Relaxed structures: RbCO3

Biaxial strain was applied to RbCO3 in the (11-20) plane. Positive strain is tensile. Indices refer to the conventional cell of the ordered crystal (R-3c). The atoms and the rest of the lattice relaxed, so that the only stress is the imposed one.

RbCO3 (R-3c), relaxed in r2SCAN+SOC (our DFT code):
{"group": "R-3c", "cell": {"a": 5.753, "c": 21.093}, "sites": [["C", "6a", 0, 0, 0.25], ["O", "18e", 0, 0.2204, 0.75], ["Rb", "6b", 0, 0, 0]]}

RbCO3 (R-3c), relaxed in LDA (SIESTA) (doubtful: it relaxed to a cell whose proportions differ from the given one's by over 8%):
{"group": "R-3c", "cell": {"a": 5.659, "c": 19.097}, "sites": [["C", "6a", 0, 0, 0.25], ["O", "18e", 0, 0.2265, 0.75], ["Rb", "6b", 0, 0, 0]]}

RbCO3 (R-3c), -1.2% biaxial strain in the (11-20) plane, relaxed in r2SCAN (our DFT code):
{"group": "C2/c", "cell": {"a": 9.843, "b": 5.822, "c": 7.687, "beta": 115.27}, "sites": [["C", "4e", 0, 0.2484, 0.75], ["O", "4e", 0, 0.4661, 0.75], ["O", "8f", 0.1123, 0.1391, 0.7526], ["Rb", "4d", 0.25, 0.25, 0.5]]}

RbCO3 (R-3c), -1.2% biaxial strain in the (11-20) plane, relaxed in PBEsol (our DFT code):
{"group": "C2/c", "cell": {"a": 9.791, "b": 5.787, "c": 7.708, "beta": 115.05}, "sites": [["C", "4e", 0, 0.248, 0.75], ["O", "4e", 0, 0.4679, 0.75], ["O", "8f", 0.113, 0.1377, 0.7517], ["Rb", "4d", 0.25, 0.25, 0.5]]}

RbCO3 (R-3c), -1.2% biaxial strain in the (11-20) plane, relaxed in r2SCAN+SOC (our DFT code):
{"group": "C2/c", "cell": {"a": 9.843, "b": 5.822, "c": 7.686, "beta": 115.27}, "sites": [["C", "4e", 0, 0.2483, 0.75], ["O", "4e", 0, 0.4661, 0.75], ["O", "8f", 0.1123, 0.1391, 0.7525], ["Rb", "4d", 0.25, 0.25, 0.5]]}

RbCO3 (R-3c), -1.2% biaxial strain in the (11-20) plane, relaxed in HSE06 (our DFT code):
{"group": "C2/c", "cell": {"a": 9.877, "b": 5.839, "c": 7.848, "beta": 114.8}, "sites": [["C", "4e", 0, 0.2483, 0.75], ["O", "4e", 0, 0.4643, 0.75], ["O", "8f", 0.111, 0.1399, 0.7516], ["Rb", "4d", 0.25, 0.25, 0.5]]}

RbCO3 (R-3c), -2.4% biaxial strain in the (11-20) plane, relaxed in r2SCAN (our DFT code):
{"group": "C2/c", "cell": {"a": 9.723, "b": 5.892, "c": 7.593, "beta": 115.27}, "sites": [["C", "4e", 0, 0.2468, 0.75], ["O", "4e", 0, 0.4619, 0.75], ["O", "8f", 0.1145, 0.1386, 0.7557], ["Rb", "4d", 0.25, 0.25, 0.5]]}

RbCO3 (R-3c), -2.4% biaxial strain in the (11-20) plane, relaxed in PBEsol (our DFT code):
{"group": "C2/c", "cell": {"a": 9.672, "b": 5.853, "c": 7.614, "beta": 115.05}, "sites": [["C", "4e", 0, 0.2467, 0.75], ["O", "4e", 0, 0.464, 0.75], ["O", "8f", 0.1152, 0.1373, 0.7545], ["Rb", "4d", 0.25, 0.25, 0.5]]}

RbCO3 (R-3c), -2.4% biaxial strain in the (11-20) plane, relaxed in r2SCAN+SOC (our DFT code):
{"group": "C2/c", "cell": {"a": 9.723, "b": 5.892, "c": 7.593, "beta": 115.27}, "sites": [["C", "4e", 0, 0.2468, 0.75], ["O", "4e", 0, 0.4619, 0.75], ["O", "8f", 0.1146, 0.1386, 0.7558], ["Rb", "4d", 0.25, 0.25, 0.5]]}

RbCO3 (R-3c), -2.4% biaxial strain in the (11-20) plane, relaxed in HSE06 (our DFT code):
{"group": "C2/c", "cell": {"a": 9.757, "b": 5.903, "c": 7.753, "beta": 114.8}, "sites": [["C", "4e", 0, 0.2465, 0.75], ["O", "4e", 0, 0.4601, 0.75], ["O", "8f", 0.1129, 0.139, 0.7535], ["Rb", "4d", 0.25, 0.25, 0.5]]}

RbCO3 (R-3c), -3.6% biaxial strain in the (11-20) plane, relaxed in r2SCAN (our DFT code):
{"group": "C2/c", "cell": {"a": 9.604, "b": 5.964, "c": 7.5, "beta": 115.27}, "sites": [["C", "4e", 0, 0.2457, 0.75], ["O", "4e", 0, 0.4582, 0.75], ["O", "8f", 0.1171, 0.1385, 0.76], ["Rb", "4d", 0.25, 0.25, 0.5]]}

RbCO3 (R-3c), -3.6% biaxial strain in the (11-20) plane, relaxed in PBEsol (our DFT code):
{"group": "C2/c", "cell": {"a": 9.553, "b": 5.919, "c": 7.521, "beta": 115.05}, "sites": [["C", "4e", 0, 0.2455, 0.75], ["O", "4e", 0, 0.4603, 0.75], ["O", "8f", 0.1175, 0.137, 0.758], ["Rb", "4d", 0.25, 0.25, 0.5]]}

RbCO3 (R-3c), -3.6% biaxial strain in the (11-20) plane, relaxed in r2SCAN+SOC (our DFT code):
{"group": "C2/c", "cell": {"a": 9.604, "b": 5.964, "c": 7.499, "beta": 115.27}, "sites": [["C", "4e", 0, 0.2456, 0.75], ["O", "4e", 0, 0.4581, 0.75], ["O", "8f", 0.1171, 0.1384, 0.7599], ["Rb", "4d", 0.25, 0.25, 0.5]]}

RbCO3 (R-3c), -3.6% biaxial strain in the (11-20) plane, relaxed in HSE06 (our DFT code):
{"group": "C2/c", "cell": {"a": 9.637, "b": 5.968, "c": 7.657, "beta": 114.8}, "sites": [["C", "4e", 0, 0.2455, 0.75], ["O", "4e", 0, 0.4568, 0.75], ["O", "8f", 0.1151, 0.1389, 0.7566], ["Rb", "4d", 0.25, 0.25, 0.5]]}

RbCO3 (R-3c), -3.6% biaxial strain in the (11-20) plane, relaxed in LDA (SIESTA):
{"group": "C2/c", "cell": {"a": 9.437, "b": 5.888, "c": 6.912, "beta": 117.07}, "sites": [["C", "4e", 0, 0.2517, 0.75], ["O", "4e", 0, 0.4692, 0.75], ["O", "8f", 0.124, 0.1419, 0.7731], ["Rb", "4d", 0.25, 0.25, 0.5]]}

RbCO3 (R-3c), -3.6% biaxial strain in the (11-20) plane, other dimensions held, relaxed in r2SCAN (our DFT code):
{"group": "C2/c", "cell": {"a": 9.604, "b": 5.752, "c": 7.5, "beta": 115.27}, "sites": [["C", "4e", 0, 0.2487, 0.75], ["O", "4e", 0, 0.4688, 0.75], ["O", "8f", 0.116, 0.1381, 0.756], ["Rb", "4d", 0.25, 0.25, 0.5]]}

RbCO3 (R-3c), -3.6% biaxial strain in the (11-20) plane, other dimensions held, relaxed in PBEsol (our DFT code):
{"group": "C2/c", "cell": {"a": 9.553, "b": 5.722, "c": 7.521, "beta": 115.05}, "sites": [["C", "4e", 0, 0.2483, 0.75], ["O", "4e", 0, 0.4704, 0.75], ["O", "8f", 0.1167, 0.1367, 0.7551], ["Rb", "4d", 0.25, 0.25, 0.5]]}

RbCO3 (R-3c), -3.6% biaxial strain in the (11-20) plane, other dimensions held, relaxed in r2SCAN+SOC (our DFT code):
{"group": "C2/c", "cell": {"a": 9.604, "b": 5.752, "c": 7.499, "beta": 115.27}, "sites": [["C", "4e", 0, 0.2488, 0.75], ["O", "4e", 0, 0.4689, 0.75], ["O", "8f", 0.116, 0.1382, 0.7563], ["Rb", "4d", 0.25, 0.25, 0.5]]}

RbCO3 (R-3c), -3.6% biaxial strain in the (11-20) plane, other dimensions held, relaxed in HSE06 (our DFT code):
{"group": "C2/c", "cell": {"a": 9.637, "b": 5.772, "c": 7.657, "beta": 114.8}, "sites": [["C", "4e", 0, 0.2481, 0.75], ["O", "4e", 0, 0.4664, 0.75], ["O", "8f", 0.1145, 0.1384, 0.7545], ["Rb", "4d", 0.25, 0.25, 0.5]]}
